Relaxed crystal structures

Ga2WN4 (P-42m), relaxed in r2SCAN:
{"group": "P-42m", "cell": {"a": 4.524, "c": 4.446}, "sites": [["Ga", "2e", 0.5, 0, 0], ["W", "1b", 0.5, 0.5, 0.5], ["N", "4n", 0.2662, 0.2662, 0.2486]]}

Ga2WN4 (P4122), relaxed in r2SCAN:
{"group": "P4_122", "cell": {"a": 6.027, "c": 8.396}, "sites": [["Ga", "4a", 0, 0.2474, 0], ["W", "4b", 0.5, 0.2251, 0], ["Ga", "4c", 0.2531, 0.2531, 0.375], ["N", "8d", 0.9819, 0.2556, 0.2459], ["N", "8d", 0.51, 0.2587, 0.2368]]}

Ga2WN4 (P3m1), relaxed in r2SCAN:
{"group": "P3m1", "cell": {"a": 3.052, "c": 9.116}, "sites": [["W", "1a", 0, 0, 0], ["N", "1b", "1/3", "2/3", 0.1298], ["Ga", "1b", "1/3", "2/3", 0.3358], ["N", "1c", "2/3", "1/3", 0.4188], ["Ga", "1c", "2/3", "1/3", 0.6265], ["N", "1b", "1/3", "2/3", 0.7077], ["N", "1b", "1/3", "2/3", 0.8672]]}

Ga2WN4 (I-42d), relaxed in r2SCAN:
{"group": "I-42d", "cell": {"a": 7.114, "c": 6.926}, "sites": [["W", "4b", 0, 0, 0.5], ["Ga", "8d", 0.1269, 0.25, 0.125], ["N", "16e", 0.2849, 0.47, 0.1508]]}

Ga2WN4 (P3m1), relaxed in r2SCAN:
{"group": "P3m1", "cell": {"a": 3.053, "c": 100.231}, "sites": [["W", "1a", 0, 0, 0], ["W", "1a", 0, 0, 0.0381], ["W", "1a", 0, 0, 0.0762], ["W", "1a", 0, 0, 0.1144], ["W", "1a", 0, 0, 0.1525], ["W", "1a", 0, 0, 0.1907], ["W", "1a", 0, 0, 0.2288], ["W", "1a", 0, 0, 0.267], ["W", "1a", 0, 0, 0.3051], ["W", "1a", 0, 0, 0.3433], ["W", "1a", 0, 0, 0.3816], ["N", "1b", "1/3", "2/3", 0.9881], ["N", "1b", "1/3", "2/3", 0.0119], ["N", "1b", "1/3", "2/3", 0.0262], ["N", "1b", "1/3", "2/3", 0.05], ["N", "1b", "1/3", "2/3", 0.0643], ["N", "1b", "1/3", "2/3", 0.0881], ["N", "1b", "1/3", "2/3", 0.1024], ["N", "1b", "1/3", "2/3", 0.1263], ["N", "1b", "1/3", "2/3", 0.1406], ["N", "1b", "1/3", "2/3", 0.1644], ["N", "1b", "1/3", "2/3", 0.1787], ["N", "1b", "1/3", "2/3", 0.2026], ["N", "1b", "1/3", "2/3", 0.2169], ["N", "1b", "1/3", "2/3", 0.2408], ["N", "1b", "1/3", "2/3", 0.255], ["N", "1b", "1/3", "2/3", 0.2789], ["N", "1b", "1/3", "2/3", 0.2932], ["N", "1b", "1/3", "2/3", 0.3171], ["N", "1b", "1/3", "2/3", 0.3313], ["N", "1b", "1/3", "2/3", 0.3552], ["N", "1b", "1/3", "2/3", 0.3695], ["N", "1b", "1/3", "2/3", 0.3931], ["Ga", "1b", "1/3", "2/3", 0.4121], ["N", "1c", "2/3", "1/3", 0.4192], ["Ga", "1c", "2/3", "1/3", 0.4385], ["N", "1b", "1/3", "2/3", 0.4456], ["Ga", "1b", "1/3", "2/3", 0.4648], ["N", "1c", "2/3", "1/3", 0.472], ["Ga", "1c", "2/3", "1/3", 0.4912], ["N", "1b", "1/3", "2/3", 0.4984], ["Ga", "1b", "1/3", "2/3", 0.5176], ["N", "1c", "2/3", "1/3", 0.5247], ["Ga", "1c", "2/3", "1/3", 0.544], ["N", "1b", "1/3", "2/3", 0.5511], ["Ga", "1b", "1/3", "2/3", 0.5703], ["N", "1c", "2/3", "1/3", 0.5775], ["Ga", "1c", "2/3", "1/3", 0.5967], ["N", "1b", "1/3", "2/3", 0.6039], ["Ga", "1b", "1/3", "2/3", 0.6231], ["N", "1c", "2/3", "1/3", 0.6303], ["Ga", "1c", "2/3", "1/3", 0.6495], ["N", "1b", "1/3", "2/3", 0.6566], ["Ga", "1b", "1/3", "2/3", 0.6759], ["N", "1c", "2/3", "1/3", 0.683], ["Ga", "1c", "2/3", "1/3", 0.7022], ["N", "1b", "1/3", "2/3", 0.7094], ["Ga", "1b", "1/3", "2/3", 0.7286], ["N", "1c", "2/3", "1/3", 0.7358], ["Ga", "1c", "2/3", "1/3", 0.755], ["N", "1b", "1/3", "2/3", 0.7622], ["Ga", "1b", "1/3", "2/3", 0.7814], ["N", "1c", "2/3", "1/3", 0.7885], ["Ga", "1c", "2/3", "1/3", 0.8078], ["N", "1b", "1/3", "2/3", 0.8149], ["Ga", "1b", "1/3", "2/3", 0.8341], ["N", "1c", "2/3", "1/3", 0.8413], ["Ga", "1c", "2/3", "1/3", 0.8605], ["N", "1b", "1/3", "2/3", 0.8677], ["Ga", "1b", "1/3", "2/3", 0.8869], ["N", "1c", "2/3", "1/3", 0.8941], ["Ga", "1c", "2/3", "1/3", 0.9133], ["N", "1b", "1/3", "2/3", 0.9206], ["Ga", "1b", "1/3", "2/3", 0.9398], ["N", "1c", "2/3", "1/3", 0.9472], ["Ga", "1c", "2/3", "1/3", 0.9662], ["N", "1b", "1/3", "2/3", 0.9736]]}

Ga2WN4 (P3m1), relaxed in r2SCAN:
{"group": "P3m1", "cell": {"a": 3.051, "c": 80.442}, "sites": [["N", "1b", "1/3", "2/3", 0], ["W", "1a", 0, 0, 0.015], ["N", "1b", "1/3", "2/3", 0.0307], ["W", "1a", 0, 0, 0.0506], ["N", "1b", "1/3", "2/3", 0.063], ["N", "1c", "2/3", "1/3", 0.0992], ["N", "1c", "2/3", "1/3", 0.1128], ["N", "1b", "1/3", "2/3", 0.1486], ["W", "1a", 0, 0, 0.1615], ["N", "1b", "1/3", "2/3", 0.1796], ["W", "1a", 0, 0, 0.1978], ["N", "1b", "1/3", "2/3", 0.2106], ["N", "1a", 0, 0, 0.2449], ["W", "1b", "1/3", "2/3", 0.2578], ["N", "1a", 0, 0, 0.2759], ["W", "1b", "1/3", "2/3", 0.2941], ["N", "1a", 0, 0, 0.3069], ["N", "1c", "2/3", "1/3", 0.3428], ["N", "1c", "2/3", "1/3", 0.3564], ["N", "1b", "1/3", "2/3", 0.3925], ["W", "1a", 0, 0, 0.4052], ["N", "1b", "1/3", "2/3", 0.4246], ["W", "1a", 0, 0, 0.4408], ["N", "1b", "1/3", "2/3", 0.4556], ["Ga", "1b", "1/3", "2/3", 0.4794], ["N", "1c", "2/3", "1/3", 0.4882], ["Ga", "1c", "2/3", "1/3", 0.5122], ["N", "1b", "1/3", "2/3", 0.5211], ["Ga", "1b", "1/3", "2/3", 0.5451], ["N", "1c", "2/3", "1/3", 0.554], ["Ga", "1c", "2/3", "1/3", 0.5779], ["N", "1b", "1/3", "2/3", 0.5869], ["Ga", "1b", "1/3", "2/3", 0.6108], ["N", "1c", "2/3", "1/3", 0.6198], ["Ga", "1c", "2/3", "1/3", 0.6437], ["N", "1b", "1/3", "2/3", 0.6526], ["Ga", "1b", "1/3", "2/3", 0.6766], ["N", "1c", "2/3", "1/3", 0.6855], ["Ga", "1c", "2/3", "1/3", 0.7095], ["N", "1b", "1/3", "2/3", 0.7184], ["Ga", "1b", "1/3", "2/3", 0.7423], ["N", "1c", "2/3", "1/3", 0.7513], ["Ga", "1c", "2/3", "1/3", 0.7752], ["N", "1b", "1/3", "2/3", 0.7842], ["Ga", "1b", "1/3", "2/3", 0.8081], ["N", "1c", "2/3", "1/3", 0.8171], ["Ga", "1c", "2/3", "1/3", 0.841], ["N", "1b", "1/3", "2/3", 0.85], ["Ga", "1b", "1/3", "2/3", 0.8739], ["N", "1c", "2/3", "1/3", 0.8829], ["Ga", "1c", "2/3", "1/3", 0.9068], ["N", "1b", "1/3", "2/3", 0.9159], ["Ga", "1b", "1/3", "2/3", 0.9397], ["N", "1c", "2/3", "1/3", 0.949], ["Ga", "1c", "2/3", "1/3", 0.9727], ["N", "1b", "1/3", "2/3", 0.9818]]}

Ga2WN4 (Pmn21), relaxed in r2SCAN:
{"group": "Pmn2_1", "cell": {"a": 6.537, "b": 5.57, "c": 5.242}, "sites": [["Ga", "4b", 0.2453, 0.1643, 0], ["W", "2a", 0, 0.6754, 0.0004], ["N", "2a", 0, 0.3447, 0.0774], ["N", "2a", 0, 0.7293, 0.6513], ["N", "4b", 0.2222, 0.8384, 0.1328]]}

Ga2WN4 (Pmn21), relaxed in r2SCAN:
{"group": "Pmn2_1", "cell": {"a": 2.992, "b": 10.405, "c": 5.185}, "sites": [["W", "2a", 0, 0.8736, 0.21], ["Ga", "2a", 0, 0.72, 0.6509], ["Ga", "2a", 0, 0.5502, 0.153], ["N", "2a", 0, 0.7226, 0.0138], ["N", "2a", 0, 0.0399, 0.5602], ["N", "2a", 0, 0.1974, 0.9702], ["N", "2a", 0, 0.5451, 0.5249]]}

Ga2WN4 (Pna21), relaxed in r2SCAN:
{"group": "Pna2_1", "cell": {"a": 11.147, "b": 6.433, "c": 5.195}, "sites": [["Ga", "4a", 0.168, 0.4962, 0.0002], ["Ga", "4a", 0.4119, 0.7494, 0], ["W", "4a", 0.4174, 0.2482, -0.0024], ["N", "4a", 0.1665, 0.9965, 0.4105], ["N", "4a", 0.1566, 0.5095, 0.373], ["N", "4a", 0.427, 0.2212, 0.3493], ["N", "4a", 0.4268, 0.7616, 0.3719]]}

Ga2WN4 (Cc), relaxed in r2SCAN:
{"group": "Cc", "cell": {"a": 8.52, "b": 14.639, "c": 6.236, "beta": 90.01}, "sites": [["Ga", "4a", 0, 0.0354, 0], ["Ga", "4a", 0.0564, 0.3743, 0.7259], ["Ga", "4a", 0.2263, 0.2067, 0.0037], ["Ga", "4a", 0.3043, 0.0391, 0.7087], ["W", "4a", 0.1894, 0.4143, 0.2151], ["W", "4a", 0.344, 0.2561, 0.5041], ["N", "4a", 0.0138, 0.1687, 0.053], ["N", "4a", 0.029, 0.4974, 0.212], ["N", "4a", 0.1751, 0.3406, 0.9751], ["N", "4a", 0.1759, 0.3401, 0.4714], ["N", "4a", 0.2099, 0.0085, 0.9675], ["N", "4a", 0.3114, 0.1751, 0.728], ["N", "4a", 0.3676, 0.1948, 0.2444], ["N", "4a", 0.3785, 0.4755, 0.2247]]}

Ga2WN4 (P21), relaxed in r2SCAN+rVV10:
{"group": "P2_1", "cell": {"a": 3.102, "b": 4.622, "c": 22.233, "beta": 90.49}, "sites": [["Ga", "2a", 0.2329, 0, 0.2547], ["Ga", "2a", 0.2434, 0.9956, 0.3947], ["Ga", "2a", 0.2523, 0.9955, 0.536], ["Ga", "2a", 0.2616, 0.9962, 0.6785], ["W", "2a", 0.1533, 0.9604, 0.0543], ["W", "2a", 0.3492, 0.9717, 0.834], ["N", "2a", 0.2342, 0.6972, 0.197], ["N", "2a", 0.2385, 0.7468, 0.3246], ["N", "2a", 0.2267, 0.2385, 0.9051], ["N", "2a", 0.2515, 0.679, 0.9847], ["N", "2a", 0.2478, 0.7475, 0.4652], ["N", "2a", 0.2568, 0.7479, 0.6071], ["N", "2a", 0.2644, 0.7444, 0.7505], ["N", "2a", 0.2871, 0.2304, 0.1255]]}
